Relaxed structures from a DFT study of these cases:
- the reaction Hf(NMe3)* + NMe3(g) → Hf(NMe3)2* at a top Hf atom (originally bonded to 4 O and 3 Cl) on chlorinated monoclinic HfO2(-111), with 9.2 Cl per nm²
- the reaction Hf(NMe3)2* + 4 Cl* → Hf vacancy + HfCl4(NMe3)2(g) at a top Hf atom (originally bonded to 4 O and 3 Cl) on chlorinated monoclinic HfO2(-111), with 9.2 Cl per nm²
- the reaction Hf* + 4 Cl* → Hf vacancy + HfCl4(g) at a top Hf atom (originally bonded to 4 O and 3 Cl) on chlorinated monoclinic HfO2(-111), with 9.2 Cl per nm²
- the reaction Hf* + 4 Cl* + 2 NMe3(g) → Hf vacancy + HfCl4(NMe3)2(g) at a top Hf atom (originally bonded to 4 O and 3 Cl) on chlorinated monoclinic HfO2(-111), with 9.2 Cl per nm²
- a top Hf atom (originally bonded to 4 O and 3 Cl) carrying 1 NMe3 on chlorinated monoclinic HfO2(-111), with 9.2 Cl per nm²
- a top Hf atom (originally bonded to 4 O and 3 Cl) carrying 2 NMe3 on chlorinated monoclinic HfO2(-111), with 9.2 Cl per nm²

They can include metastable forms and reference structures, such as a clean host or a free molecule. Learned potentials proposed many of the starting structures, and made any amorphous part.

A slab (C6Cl24H18Hf36N2O60), relaxed in r2SCAN+rVV10 with the first 42 atoms held:
146
Lattice="11.8704 0 0 -4.9449 11.0328 0 0 0 30" pbc="T T F"
Cl 4.511 2.11 6
Cl -1.092 5.788 6.001
Cl 5.171 9.465 6
Cl -0.351 2.509 6.469
Cl 5.913 6.187 6.468
Cl 0.31 9.863 6.469
Cl 7.944 3.608 6.684
Cl 2.34 7.286 6.684
Cl -3.265 10.963 6.684
Cl 7.888 0.628 6.99
Cl 2.283 4.305 6.99
Cl -3.322 7.982 6.99
O 10.39 0.469 8.192
Hf 9.594 2.335 8.177
O 4.785 4.146 8.191
Hf 3.989 6.012 8.177
O -0.821 7.824 8.192
Hf -1.616 9.69 8.177
Hf 3.752 2.41 8.281
Hf -1.853 6.087 8.281
Hf 4.413 9.765 8.281
O 4.139 0.48 8.472
O -1.466 4.158 8.473
O 4.799 7.835 8.473
Hf 6.124 0.074 8.667
Hf 0.519 3.752 8.666
Hf 6.784 7.429 8.666
O 1.78 2.051 8.759
O 8.045 5.729 8.76
O 2.44 9.406 8.759
Hf 0.452 0.42 8.874
Hf 6.717 4.098 8.874
Hf 1.112 7.775 8.874
O 5.896 2.092 9.122
O 0.29 5.77 9.121
O 6.556 9.447 9.121
O -0.585 2.196 9.509
O 5.681 5.873 9.509
O 0.076 9.551 9.509
O 8.383 2.891 9.671
O 2.777 6.569 9.671
O -2.828 10.246 9.671
O 3.739 2.926 10.401
O -1.824 6.581 10.375
O 4.429 10.245 10.384
O 6.593 0.198 10.727
O 1.028 3.872 10.763
O 7.29 7.545 10.754
O 0.223 0.284 10.987
O 6.496 3.947 10.992
O 0.897 7.658 10.977
Hf 5.402 2.054 11.279
Hf -0.14 5.725 11.272
Hf 6.109 9.351 11.279
O 4.176 0.416 11.504
O -1.373 4.073 11.501
O 4.874 7.762 11.498
Hf -0.267 2.303 11.626
Hf 8.556 3.444 11.642
Hf 0.36 9.674 11.618
Hf 5.989 5.953 11.672
Hf 2.933 7.196 11.716
Hf -2.704 10.834 11.683
O 9.681 1.646 11.828
O 4.031 5.385 11.836
O -1.569 9.07 11.815
Hf 8.382 0.048 11.911
Hf -2.788 7.419 11.949
Hf 2.807 3.771 12.013
O 8.19 5.413 12.225
O 1.729 1.821 12.333
O 2.351 9.237 12.282
O 7.207 1.883 12.485
O 1.646 5.637 12.547
O -4 9.285 12.524
O -1.02 6.666 12.832
O 4.479 2.859 12.907
O 5.119 10.158 12.914
O 6.209 6.125 13.58
O -0.234 2.729 13.712
O 0.473 10.222 13.728
O 8.849 3.405 13.751
O 3.176 7.475 13.8
O -2.459 10.939 13.81
O -3.256 7.293 14.023
O 3.08 11.018 14.021
O 2.299 3.695 14.153
Hf 7.826 5.286 14.303
Hf 1.517 1.673 14.449
Hf 7.666 1.981 14.512
Hf 2.118 9.068 14.46
O 0.106 0.038 14.646
O 6.452 3.655 14.608
Hf 2.237 5.813 14.59
O 0.845 7.48 14.636
Hf -3.614 9.3 14.599
O -1.953 5.211 14.749
O -1.61 8.949 14.824
Hf -1.123 7.017 14.881
Hf 5.047 10.615 14.894
Hf 4.457 3.459 14.993
O 4.053 5.321 15.006
Hf -1.384 3.371 15.19
Hf -0.829 10.771 15.178
O 9.539 1.517 15.333
O 3.408 1.65 15.258
Cl 6.085 8.32 15.323
O 3.461 9.59 16.022
Cl 6.073 1.177 16.205
Cl 0.339 5.235 16.297
Cl 0.361 2.247 16.695
Cl 8.39 3.842 16.717
Cl -2.83 10.499 16.847
Cl -2.621 7.126 16.946
Cl 0.542 9.326 16.85
Cl 2.931 6.912 17.034
Cl 4.422 3.608 17.461
H 5.72 6.527 17.515
H 8.176 1.389 17.605
Cl 5.615 10.374 17.777
H 6.723 7.947 17.936
Hf 3.514 9.087 17.994
C 6.155 7.109 18.326
H 5.929 0.519 18.611
C 8.425 1.383 18.656
H 9.504 1.436 18.756
H 6.829 6.465 18.899
H 3.972 5.783 19.044
H 7.971 2.258 19.128
N 5.069 7.596 19.217
N 7.905 0.146 19.291
C 6.455 0.378 19.547
Cl 2.021 8.336 19.746
C 4.453 6.375 19.815
H 6.25 9.19 19.971
H 6.347 1.286 20.148
H 1.088 10.564 20.075
H 5.254 5.78 20.264
C 5.705 8.325 20.34
H 4.691 10.951 20.48
C 8.562 0.044 20.614
H 3.732 6.659 20.573
H 6.411 7.657 20.844
H 4.939 8.629 21.051
H 8.388 0.97 21.173
H 3.202 10.239 21.168

A slab (C6Cl24H18Hf36N2O60), relaxed in r2SCAN+rVV10 with the first 42 atoms held:
146
Lattice="11.8704 0 0 -4.9449 11.0328 0 0 0 30" pbc="T T F"
Cl 4.511 2.11 6
Cl -1.092 5.788 6.001
Cl 5.171 9.465 6
Cl -0.351 2.509 6.469
Cl 5.913 6.187 6.468
Cl 0.31 9.863 6.469
Cl 7.944 3.608 6.684
Cl 2.34 7.286 6.684
Cl -3.265 10.963 6.684
Cl 7.888 0.628 6.99
Cl 2.283 4.305 6.99
Cl -3.322 7.982 6.99
O 10.39 0.469 8.192
Hf 9.594 2.335 8.177
O 4.785 4.146 8.191
Hf 3.989 6.012 8.177
O -0.821 7.824 8.192
Hf -1.616 9.69 8.177
Hf 3.752 2.41 8.281
Hf -1.853 6.087 8.281
Hf 4.413 9.765 8.281
O 4.139 0.48 8.472
O -1.466 4.158 8.473
O 4.799 7.835 8.473
Hf 6.124 0.074 8.667
Hf 0.519 3.752 8.666
Hf 6.784 7.429 8.666
O 1.78 2.051 8.759
O 8.045 5.729 8.76
O 2.44 9.406 8.759
Hf 0.452 0.42 8.874
Hf 6.717 4.098 8.874
Hf 1.112 7.775 8.874
O 5.896 2.092 9.122
O 0.29 5.77 9.121
O 6.556 9.447 9.121
O -0.585 2.196 9.509
O 5.681 5.873 9.509
O 0.076 9.551 9.509
O 8.383 2.891 9.671
O 2.777 6.569 9.671
O -2.828 10.246 9.671
O 3.74 2.926 10.4
O -1.824 6.583 10.375
O 4.429 10.245 10.384
O 6.594 0.198 10.727
O 1.029 3.872 10.763
O 7.291 7.545 10.754
O 0.223 0.283 10.986
O 6.497 3.947 10.992
O 0.897 7.658 10.977
Hf 5.403 2.054 11.279
Hf -0.14 5.726 11.274
Hf 6.109 9.351 11.279
O 4.177 0.416 11.501
O -1.373 4.073 11.499
O 4.874 7.762 11.495
Hf -0.266 2.302 11.625
Hf 8.557 3.444 11.641
Hf 0.36 9.674 11.618
Hf 5.989 5.954 11.671
Hf 2.932 7.197 11.717
Hf -2.704 10.834 11.682
O 9.682 1.646 11.827
O 4.031 5.386 11.836
O -1.569 9.071 11.815
Hf 8.383 0.048 11.911
Hf 2.808 3.771 12.012
Hf -2.787 7.417 11.951
O 8.19 5.414 12.225
O 1.729 1.821 12.333
O 2.351 9.238 12.282
O 7.208 1.884 12.484
O 1.646 5.638 12.546
O -3.999 9.285 12.525
O -1.021 6.664 12.832
O 4.478 2.857 12.906
O 5.119 10.157 12.915
O 6.211 6.13 13.579
O -0.233 2.732 13.713
O 8.851 3.406 13.75
O 0.473 10.224 13.729
O 3.176 7.476 13.799
O -2.457 10.941 13.81
O -3.254 7.293 14.029
O 3.08 11.02 14.021
O 2.301 3.695 14.153
Hf 7.825 5.285 14.302
Hf 1.517 1.674 14.449
Hf 7.665 1.982 14.51
Hf 2.118 9.069 14.461
O 0.106 0.039 14.644
O 6.451 3.656 14.6
Hf 2.238 5.814 14.589
O 0.845 7.48 14.635
Hf -3.612 9.303 14.598
O -1.954 5.212 14.752
O -1.61 8.95 14.826
Hf -1.124 7.018 14.887
Hf 5.046 10.616 14.896
Hf 4.457 3.459 14.993
O 4.053 5.322 15.003
Hf -1.385 3.372 15.19
Hf -0.829 10.772 15.178
O 9.538 1.518 15.333
O 3.407 1.651 15.26
Cl 6.09 8.322 15.328
O 3.464 9.59 16.02
Cl 6.071 1.181 16.204
Cl 0.343 5.233 16.295
Cl 0.359 2.246 16.696
Cl 8.384 3.847 16.713
Cl 0.549 9.328 16.848
Cl -2.829 10.497 16.847
Cl 2.936 6.913 17.033
Cl -2.595 7.126 16.963
Cl 4.431 3.616 17.458
H 5.74 6.537 17.521
H 8.176 1.388 17.599
Cl 5.615 10.38 17.775
H 6.734 7.961 17.948
Hf 3.518 9.089 17.994
C 6.168 7.122 18.335
H 5.926 0.505 18.609
C 8.424 1.386 18.651
H 9.503 1.443 18.751
H 6.841 6.481 18.912
H 3.996 5.779 19.037
H 7.967 2.262 19.119
N 5.074 7.603 19.219
N 7.907 0.151 19.29
C 6.457 0.38 19.546
Cl 2.026 8.34 19.746
C 4.461 6.379 19.812
H 6.242 9.203 19.98
H 6.345 1.296 20.134
H 1.094 10.571 20.087
H 5.261 5.792 20.275
C 5.7 8.335 20.346
H 4.693 10.965 20.481
C 8.564 0.055 20.614
H 3.727 6.657 20.56
H 6.408 7.67 20.852
H 4.93 8.634 21.055
H 8.387 0.983 21.169
H 3.206 10.251 21.171

A slab (C6Cl24H18Hf36N2O60), relaxed in r2SCAN+rVV10 with the first 42 atoms held:
146
Lattice="11.8704 0 0 -4.9449 11.0328 0 0 0 30" pbc="T T F"
Cl 4.511 2.11 6
Cl -1.092 5.788 6.001
Cl 5.171 9.465 6
Cl -0.351 2.509 6.469
Cl 5.913 6.187 6.468
Cl 0.31 9.863 6.469
Cl 7.944 3.608 6.684
Cl 2.34 7.286 6.684
Cl -3.265 10.963 6.684
Cl 7.888 0.628 6.99
Cl 2.283 4.305 6.99
Cl -3.322 7.982 6.99
O 10.39 0.469 8.192
Hf 9.594 2.335 8.177
O 4.785 4.146 8.191
Hf 3.989 6.012 8.177
O -0.821 7.824 8.192
Hf -1.616 9.69 8.177
Hf 3.752 2.41 8.281
Hf -1.853 6.087 8.281
Hf 4.413 9.765 8.281
O 4.139 0.48 8.472
O -1.466 4.158 8.473
O 4.799 7.835 8.473
Hf 6.124 0.074 8.667
Hf 0.519 3.752 8.666
Hf 6.784 7.429 8.666
O 1.78 2.051 8.759
O 8.045 5.729 8.76
O 2.44 9.406 8.759
Hf 0.452 0.42 8.874
Hf 6.717 4.098 8.874
Hf 1.112 7.775 8.874
O 5.896 2.092 9.122
O 0.29 5.77 9.121
O 6.556 9.447 9.121
O -0.585 2.196 9.509
O 5.681 5.873 9.509
O 0.076 9.551 9.509
O 8.383 2.891 9.671
O 2.777 6.569 9.671
O -2.828 10.246 9.671
O 3.74 2.926 10.4
O -1.824 6.582 10.375
O 4.43 10.245 10.384
O 6.594 0.198 10.727
O 1.029 3.872 10.762
O 7.291 7.546 10.754
O 0.223 0.283 10.986
O 6.497 3.948 10.992
O 0.897 7.658 10.977
Hf 5.403 2.054 11.279
Hf -0.141 5.726 11.273
Hf 6.109 9.351 11.28
O 4.176 0.416 11.502
O -1.373 4.073 11.499
O 4.873 7.761 11.495
Hf -0.266 2.302 11.625
Hf 8.557 3.444 11.641
Hf 0.36 9.675 11.618
Hf 5.99 5.954 11.671
Hf 2.932 7.196 11.716
Hf -2.704 10.834 11.683
O 9.682 1.645 11.828
O 4.031 5.385 11.836
O -1.569 9.071 11.816
Hf 8.383 0.048 11.911
Hf 2.808 3.771 12.012
Hf -2.787 7.417 11.951
O 8.19 5.414 12.225
O 1.728 1.821 12.333
O 2.351 9.238 12.282
O 7.208 1.885 12.483
O 1.646 5.637 12.546
O -3.999 9.285 12.525
O -1.021 6.664 12.832
O 4.478 2.857 12.906
O 5.12 10.157 12.916
O 6.211 6.133 13.58
O -0.233 2.731 13.713
O 8.851 3.407 13.749
O 0.472 10.223 13.729
O 3.176 7.475 13.799
O -2.458 10.94 13.81
O -3.253 7.293 14.029
O 3.08 11.02 14.019
O 2.301 3.695 14.153
Hf 7.825 5.286 14.302
Hf 1.517 1.674 14.449
Hf 7.666 1.982 14.509
Hf 2.118 9.068 14.46
O 0.106 0.039 14.644
O 6.452 3.657 14.599
Hf 2.238 5.813 14.589
O 0.845 7.48 14.635
Hf -3.612 9.302 14.599
O -1.954 5.212 14.752
O -1.61 8.95 14.828
Hf -1.124 7.018 14.887
Hf 5.045 10.615 14.896
Hf 4.457 3.459 14.993
O 4.053 5.321 15.003
Hf -1.384 3.372 15.191
Hf -0.829 10.772 15.179
O 9.539 1.518 15.332
O 3.407 1.651 15.261
Cl 6.091 8.323 15.336
O 3.462 9.589 16.018
Cl 6.072 1.18 16.2
Cl 0.343 5.234 16.296
Cl 0.36 2.248 16.696
Cl 8.385 3.845 16.712
Cl 0.55 9.328 16.849
Cl -2.829 10.497 16.848
Cl 2.94 6.913 17.032
Cl -2.6 7.126 16.96
Cl 4.437 3.616 17.459
H 5.761 6.553 17.534
H 8.174 1.39 17.604
Cl 5.6 10.391 17.78
H 6.734 7.989 17.966
Hf 3.507 9.091 17.994
C 6.174 7.143 18.35
H 5.911 0.53 18.599
C 8.403 1.39 18.659
H 9.48 1.453 18.777
H 6.85 6.511 18.934
H 4.014 5.776 19.026
H 7.934 2.263 19.119
N 5.067 7.612 19.224
N 7.883 0.152 19.29
C 6.431 0.378 19.538
Cl 2.017 8.335 19.745
C 4.461 6.38 19.808
H 6.212 9.221 20.001
H 6.316 1.279 20.148
H 1.06 10.557 20.052
H 5.262 5.802 20.281
C 5.674 8.347 20.359
H 3.713 6.648 20.546
H 4.66 10.966 20.494
C 8.53 0.054 20.619
H 6.382 7.688 20.873
H 4.893 8.638 21.06
H 8.348 0.98 21.175
H 3.169 10.248 21.172

A slab (C6Cl24H18Hf36N2O60), relaxed in r2SCAN+rVV10 with the first 42 atoms held:
146
Lattice="11.8704 0 0 -4.9449 11.0328 0 0 0 30" pbc="T T F"
Cl 4.511 2.11 6
Cl -1.092 5.788 6.001
Cl 5.171 9.465 6
Cl -0.351 2.509 6.469
Cl 5.913 6.187 6.468
Cl 0.31 9.863 6.469
Cl 7.944 3.608 6.684
Cl 2.34 7.286 6.684
Cl -3.265 10.963 6.684
Cl 7.888 0.628 6.99
Cl 2.283 4.305 6.99
Cl -3.322 7.982 6.99
O 10.39 0.469 8.192
Hf 9.594 2.335 8.177
O 4.785 4.146 8.191
Hf 3.989 6.012 8.177
O -0.821 7.824 8.192
Hf -1.616 9.69 8.177
Hf 3.752 2.41 8.281
Hf -1.853 6.087 8.281
Hf 4.413 9.765 8.281
O 4.139 0.48 8.472
O -1.466 4.158 8.473
O 4.799 7.835 8.473
Hf 6.124 0.074 8.667
Hf 0.519 3.752 8.666
Hf 6.784 7.429 8.666
O 1.78 2.051 8.759
O 8.045 5.729 8.76
O 2.44 9.406 8.759
Hf 0.452 0.42 8.874
Hf 6.717 4.098 8.874
Hf 1.112 7.775 8.874
O 5.896 2.092 9.122
O 0.29 5.77 9.121
O 6.556 9.447 9.121
O -0.585 2.196 9.509
O 5.681 5.873 9.509
O 0.076 9.551 9.509
O 8.383 2.891 9.671
O 2.777 6.569 9.671
O -2.828 10.246 9.671
O 3.74 2.926 10.4
O -1.825 6.582 10.376
O 4.429 10.245 10.384
O 6.593 0.198 10.727
O 1.028 3.872 10.763
O 7.291 7.545 10.755
O 0.223 0.283 10.987
O 6.497 3.947 10.992
O 0.897 7.658 10.977
Hf 5.402 2.054 11.279
Hf -0.14 5.726 11.274
Hf 6.108 9.351 11.279
O 4.177 0.416 11.503
O -1.373 4.073 11.5
O 4.874 7.762 11.496
Hf -0.267 2.303 11.625
Hf 8.557 3.444 11.641
Hf 0.36 9.674 11.618
Hf 5.99 5.953 11.671
Hf 2.933 7.197 11.716
Hf -2.704 10.835 11.682
O 9.682 1.646 11.828
O 4.031 5.386 11.837
O -1.57 9.071 11.816
Hf 8.382 0.048 11.91
Hf 2.808 3.771 12.012
Hf -2.787 7.417 11.952
O 8.19 5.414 12.226
O 1.729 1.821 12.332
O 2.351 9.237 12.282
O 7.207 1.883 12.484
O 1.646 5.638 12.547
O -3.999 9.285 12.524
O -1.02 6.664 12.833
O 4.478 2.857 12.906
O 5.12 10.158 12.914
O 6.21 6.128 13.58
O -0.233 2.731 13.713
O 8.85 3.406 13.75
O 0.473 10.223 13.729
O 3.177 7.475 13.799
O -2.458 10.941 13.81
O -3.255 7.293 14.031
O 3.08 11.019 14.02
O 2.301 3.696 14.152
Hf 7.825 5.285 14.303
Hf 1.517 1.674 14.449
Hf 7.665 1.981 14.51
Hf 2.118 9.068 14.461
O 0.105 0.04 14.643
O 6.451 3.656 14.603
Hf 2.238 5.813 14.589
O 0.845 7.48 14.637
Hf -3.613 9.303 14.596
O -1.954 5.212 14.751
O -1.611 8.95 14.826
Hf -1.124 7.017 14.888
Hf 5.046 10.616 14.894
Hf 4.456 3.459 14.994
O 4.053 5.321 15.009
Hf -1.385 3.372 15.19
Hf -0.829 10.771 15.178
O 9.538 1.518 15.333
O 3.407 1.65 15.26
Cl 6.088 8.322 15.322
O 3.464 9.59 16.02
Cl 6.073 1.179 16.203
Cl 0.343 5.229 16.294
Cl 0.359 2.245 16.696
Cl 8.385 3.848 16.714
Cl -2.832 10.496 16.846
Cl 0.546 9.33 16.851
Cl 2.927 6.913 17.033
Cl -2.587 7.123 16.968
Cl 4.426 3.608 17.46
H 5.719 6.526 17.504
H 8.189 1.382 17.596
Cl 5.616 10.377 17.775
H 6.723 7.944 17.925
Hf 3.518 9.087 17.994
C 6.156 7.107 18.316
H 5.931 0.517 18.612
C 8.428 1.384 18.649
H 9.506 1.446 18.758
H 6.831 6.462 18.887
H 3.978 5.777 19.035
H 7.963 2.259 19.111
N 5.071 7.593 19.209
N 7.91 0.148 19.288
C 6.461 0.379 19.547
C 4.457 6.372 19.806
Cl 2.029 8.338 19.75
H 6.246 9.191 19.963
H 6.353 1.29 20.145
H 1.095 10.567 20.078
H 5.258 5.778 20.258
C 5.708 8.322 20.332
H 4.697 10.954 20.476
C 8.57 0.05 20.611
H 3.733 6.655 20.563
H 6.42 7.658 20.832
H 4.942 8.621 21.046
H 8.398 0.979 21.167
H 3.208 10.248 21.169

A slab (C6Cl24H18Hf36N2O60), relaxed in r2SCAN+rVV10 with the first 42 atoms held:
146
Lattice="11.8704 0 0 -4.9449 11.0328 0 0 0 30" pbc="T T F"
Cl 4.511 2.11 6
Cl -1.092 5.788 6.001
Cl 5.171 9.465 6
Cl -0.351 2.509 6.469
Cl 5.913 6.187 6.468
Cl 0.31 9.863 6.469
Cl 7.944 3.608 6.684
Cl 2.34 7.286 6.684
Cl -3.265 10.963 6.684
Cl 7.888 0.628 6.99
Cl 2.283 4.305 6.99
Cl -3.322 7.982 6.99
O 10.39 0.469 8.192
Hf 9.594 2.335 8.177
O 4.785 4.146 8.191
Hf 3.989 6.012 8.177
O -0.821 7.824 8.192
Hf -1.616 9.69 8.177
Hf 3.752 2.41 8.281
Hf -1.853 6.087 8.281
Hf 4.413 9.765 8.281
O 4.139 0.48 8.472
O -1.466 4.158 8.473
O 4.799 7.835 8.473
Hf 6.124 0.074 8.667
Hf 0.519 3.752 8.666
Hf 6.784 7.429 8.666
O 1.78 2.051 8.759
O 8.045 5.729 8.76
O 2.44 9.406 8.759
Hf 0.452 0.42 8.874
Hf 6.717 4.098 8.874
Hf 1.112 7.775 8.874
O 5.896 2.092 9.122
O 0.29 5.77 9.121
O 6.556 9.447 9.121
O -0.585 2.196 9.509
O 5.681 5.873 9.509
O 0.076 9.551 9.509
O 8.383 2.891 9.671
O 2.777 6.569 9.671
O -2.828 10.246 9.671
O 3.766 2.924 10.352
O -1.874 6.587 10.423
O 4.449 10.295 10.386
O 6.618 0.189 10.729
O 0.993 3.859 10.724
O 7.291 7.548 10.76
O 0.234 0.274 10.994
O 6.491 3.984 10.966
O 0.883 7.648 10.996
Hf 5.471 2.002 11.226
Hf -0.186 5.702 11.258
Hf 6.104 9.377 11.281
O 4.845 7.765 11.383
O 4.207 0.401 11.486
O -1.416 4.09 11.523
Hf -0.279 2.293 11.62
Hf 5.978 5.972 11.57
Hf 8.501 3.494 11.739
Hf 2.918 7.202 11.71
Hf 0.394 9.65 11.655
Hf -2.674 10.807 11.69
O -1.553 9.027 11.829
Hf 8.387 0.107 11.944
O 9.675 1.702 11.872
Hf 2.787 3.767 11.902
O 4.06 5.372 11.862
Hf -2.814 7.42 12.036
O 1.775 1.818 12.281
O 2.463 9.218 12.265
O 7.224 1.971 12.445
O 7.944 5.512 12.393
O 1.576 5.572 12.458
O -3.956 9.262 12.573
O 4.492 2.85 12.784
O -1.078 6.551 12.926
O 5.163 10.183 12.891
O -0.16 2.76 13.642
O 0.493 10.032 13.655
O 3.035 7.252 13.753
O -2.297 10.962 13.808
O 8.862 3.556 13.891
O 8.033 0.096 14.022
O 2.53 3.729 14.026
Cl 5.811 6.813 13.951
O -3.195 7.331 14.208
Hf 1.54 1.675 14.402
O 0.256 0.102 14.547
Hf 1.932 5.702 14.511
Hf 2.256 9.039 14.471
O 6.446 3.853 14.561
Hf 7.811 5.38 14.631
Hf 7.617 2.003 14.711
Hf 4.545 3.148 14.727
Hf -3.43 9.377 14.692
Hf 5.106 10.678 14.848
O 5.66 1.417 14.854
Hf -1.063 6.897 14.952
O 0.933 7.468 15.035
O -1.463 8.906 15.016
Hf -1.272 3.493 15.141
O 0.132 5.07 15.058
Hf -0.636 10.888 15.155
O 9.69 1.589 15.318
O 3.308 1.719 15.44
O -2.252 5.27 15.514
O 3.865 9.294 15.53
Cl 3.728 5.151 16.23
Cl 6.565 9.003 16.288
Cl 0.526 2.47 16.619
Cl 1.114 10.032 16.699
Cl 7.02 5.854 16.858
Cl -2.551 10.544 16.931
Cl 7.517 2.436 17.096
Cl -1.112 7.371 17.598
H 1.541 6.882 17.696
H 1.358 4.528 18.19
Cl -1.503 4.26 18.53
H 3.054 6.932 18.631
H 8.104 7.446 18.563
C 1.967 7.046 18.683
H 1.716 8.054 19.007
H 2.857 4.596 19.141
C 1.768 4.696 19.182
H 7.829 5.147 19.256
N 1.411 6.06 19.649
C 8.11 7.762 19.601
H -3.162 8.664 19.713
Hf -0.966 6.222 19.816
H 1.357 3.956 19.868
H 7.08 7.964 19.914
C 7.834 5.462 20.295
N 8.674 6.681 20.457
H 6.811 5.693 20.607
Cl -0.5 8.397 20.71
H 3.183 6.205 20.781
H 8.234 4.665 20.92
C 2.104 6.287 20.942
H 1.865 7.28 21.314
H 1.785 5.542 21.665
Cl -0.784 4.928 21.795
C 8.545 7.121 21.87
H -2.751 8.029 22.025
H 7.488 7.314 22.081
H 8.912 6.341 22.532

A slab (C6Cl24H18Hf36N2O60), relaxed in r2SCAN+rVV10 with the first 42 atoms held:
146
Lattice="11.8704 0 0 -4.9449 11.0328 0 0 0 30" pbc="T T F"
Cl 4.511 2.11 6
Cl -1.092 5.788 6.001
Cl 5.171 9.465 6
Cl -0.351 2.509 6.469
Cl 5.913 6.187 6.468
Cl 0.31 9.863 6.469
Cl 7.944 3.608 6.684
Cl 2.34 7.286 6.684
Cl -3.265 10.963 6.684
Cl 7.888 0.628 6.99
Cl 2.283 4.305 6.99
Cl -3.322 7.982 6.99
O 10.39 0.469 8.192
Hf 9.594 2.335 8.177
O 4.785 4.146 8.191
Hf 3.989 6.012 8.177
O -0.821 7.824 8.192
Hf -1.616 9.69 8.177
Hf 3.752 2.41 8.281
Hf -1.853 6.087 8.281
Hf 4.413 9.765 8.281
O 4.139 0.48 8.472
O -1.466 4.158 8.473
O 4.799 7.835 8.473
Hf 6.124 0.074 8.667
Hf 0.519 3.752 8.666
Hf 6.784 7.429 8.666
O 1.78 2.051 8.759
O 8.045 5.729 8.76
O 2.44 9.406 8.759
Hf 0.452 0.42 8.874
Hf 6.717 4.098 8.874
Hf 1.112 7.775 8.874
O 5.896 2.092 9.122
O 0.29 5.77 9.121
O 6.556 9.447 9.121
O -0.585 2.196 9.509
O 5.681 5.873 9.509
O 0.076 9.551 9.509
O 8.383 2.891 9.671
O 2.777 6.569 9.671
O -2.828 10.246 9.671
O 3.766 2.924 10.352
O -1.874 6.587 10.423
O 4.449 10.295 10.386
O 6.619 0.19 10.73
O 0.993 3.859 10.724
O 7.291 7.548 10.76
O 0.234 0.274 10.995
O 6.491 3.984 10.966
O 0.883 7.648 10.996
Hf 5.471 2.003 11.226
Hf -0.186 5.702 11.258
Hf 6.105 9.377 11.281
O 4.845 7.765 11.384
O 4.207 0.401 11.486
O -1.416 4.091 11.523
Hf -0.278 2.292 11.62
Hf 5.979 5.973 11.571
Hf 8.501 3.495 11.739
Hf 2.919 7.202 11.71
Hf 0.394 9.65 11.655
Hf -2.674 10.807 11.69
O -1.552 9.028 11.829
Hf 8.387 0.107 11.944
O 9.675 1.702 11.872
Hf 2.787 3.767 11.902
O 4.061 5.372 11.863
Hf -2.813 7.42 12.036
O 1.776 1.818 12.281
O 2.463 9.218 12.265
O 7.224 1.972 12.446
O 7.944 5.512 12.394
O 1.576 5.572 12.458
O -3.956 9.262 12.574
O 4.492 2.849 12.784
O -1.078 6.551 12.926
O 5.163 10.183 12.891
O -0.159 2.761 13.641
O 0.494 10.034 13.655
O 3.035 7.252 13.753
O -2.296 10.963 13.808
O 8.863 3.557 13.891
O 8.033 0.096 14.022
O 2.531 3.73 14.026
Cl 5.811 6.814 13.952
O -3.195 7.331 14.209
Hf 1.541 1.676 14.401
O 0.256 0.103 14.548
Hf 1.932 5.702 14.511
Hf 2.256 9.039 14.471
O 6.447 3.854 14.562
Hf 7.811 5.381 14.633
Hf 7.618 2.003 14.71
Hf 4.546 3.149 14.727
Hf -3.43 9.377 14.692
Hf 5.107 10.678 14.847
O 5.661 1.419 14.857
Hf -1.063 6.897 14.953
O 0.933 7.468 15.035
O -1.462 8.907 15.015
Hf -1.271 3.494 15.139
O 0.132 5.071 15.056
Hf -0.636 10.889 15.154
O 9.692 1.588 15.316
O 3.308 1.719 15.44
O -2.252 5.27 15.516
O 3.865 9.295 15.53
Cl 3.728 5.15 16.231
Cl 6.566 9.004 16.288
Cl 0.526 2.474 16.62
Cl 1.114 10.033 16.699
Cl 7.02 5.854 16.86
Cl -2.551 10.546 16.93
Cl 7.525 2.441 17.095
Cl -1.119 7.375 17.597
H 1.535 6.873 17.682
H 1.37 4.523 18.214
Cl -1.489 4.267 18.546
H 3.052 6.947 18.61
H 8.103 7.45 18.568
C 1.965 7.055 18.665
H 1.708 8.066 18.974
H 2.872 4.618 19.158
C 1.782 4.711 19.202
H 7.837 5.154 19.263
N 1.418 6.081 19.647
C 8.11 7.767 19.606
H -3.165 8.672 19.714
Hf -0.958 6.237 19.819
H 1.379 3.98 19.902
H 7.08 7.966 19.921
C 7.846 5.467 20.303
N 8.681 6.69 20.463
H 6.823 5.694 20.621
Cl -0.499 8.419 20.7
H 3.194 6.251 20.772
H 8.252 4.671 20.925
C 2.115 6.333 20.935
H 1.873 7.332 21.289
H 1.8 5.601 21.673
Cl -0.765 4.956 21.807
C 8.553 7.131 21.875
H -2.748 8.043 22.027
H 7.496 7.319 22.088
H 8.925 6.355 22.537
